Relaxed crystal structures

Be2(BO3)(OH) (P21), relaxed in r2SCAN+rVV10:
{"group": "P2_1", "cell": {"a": 4.811, "b": 4.395, "c": 6.197, "beta": 97.28}, "sites": [["Be", "2a", 0.5624, 0.265, 0.3758], ["Be", "2a", 0.0555, 0.2703, 0.1335], ["B", "2a", 0.3237, 0.7732, 0.2109], ["O", "2a", 0.4703, 0.6207, 0.3819], ["O", "2a", 0.3521, 0.0828, 0.1942], ["O", "2a", 0.1301, 0.6182, 0.0717], ["O", "2a", 0.894, 0.2534, 0.3495], ["H", "2a", 0.9853, 0.3981, 0.4553]]}

BeCN2 (P21/c), relaxed in r2SCAN+rVV10:
{"group": "P2_1/c", "cell": {"a": 5.105, "b": 4.268, "c": 5.836, "beta": 109.85}, "sites": [["Be", "4e", 0.0737, 0.1821, 0.1574], ["C", "4e", 0.3767, 0.68, 0.2245], ["N", "4e", 0.3892, 0.3553, 0.2324], ["N", "4e", 0.1227, 0.7988, 0.1705]]}

BeCN2 (Pnma), relaxed in r2SCAN+rVV10:
{"group": "Pnma", "cell": {"a": 4.24, "b": 2.994, "c": 9.669}, "sites": [["Be", "4c", 0.1903, 0.25, 0.0352], ["C", "4c", 0.6767, 0.25, 0.1882], ["N", "4c", 0.351, 0.25, 0.1945], ["N", "4c", 0.7944, 0.25, 0.0609]]}

BeCN2 (Pbcm), relaxed in r2SCAN+rVV10:
{"group": "Pbcm", "cell": {"a": 5.231, "b": 4.315, "c": 6.276}, "sites": [["Be", "4d", 0.1244, 0.0906, 0.25], ["C", "4d", 0.3846, 0.577, 0.25], ["N", "4d", 0.1578, 0.4513, 0.25], ["N", "4d", 0.3953, 0.9025, 0.25]]}

BeCN2 (Pmc21), relaxed in r2SCAN+rVV10:
{"group": "Pmc2_1", "cell": {"a": 3.506, "b": 5.218, "c": 4.315}, "sites": [["Be", "2a", 0, 0.1238, 0.0906], ["C", "2a", 0, 0.3843, 0.5763], ["N", "2a", 0, 0.1576, 0.45], ["N", "2a", 0, 0.3945, 0.9024]]}

BeCN2 (Cmc21), relaxed in r2SCAN+rVV10:
{"group": "Cmc2_1", "cell": {"a": 3.083, "b": 19.957, "c": 4.277}, "sites": [["Be", "4a", 0, 0.0326, 0.0906], ["Be", "4a", 0, 0.2336, 0.5767], ["C", "4a", 0, 0.1006, 0.5758], ["C", "4a", 0, 0.1611, 0.0789], ["N", "4a", 0, 0.0411, 0.4517], ["N", "4a", 0, 0.1037, 0.9043], ["N", "4a", 0, 0.1579, 0.4031], ["N", "4a", 0, 0.223, 0.961]]}
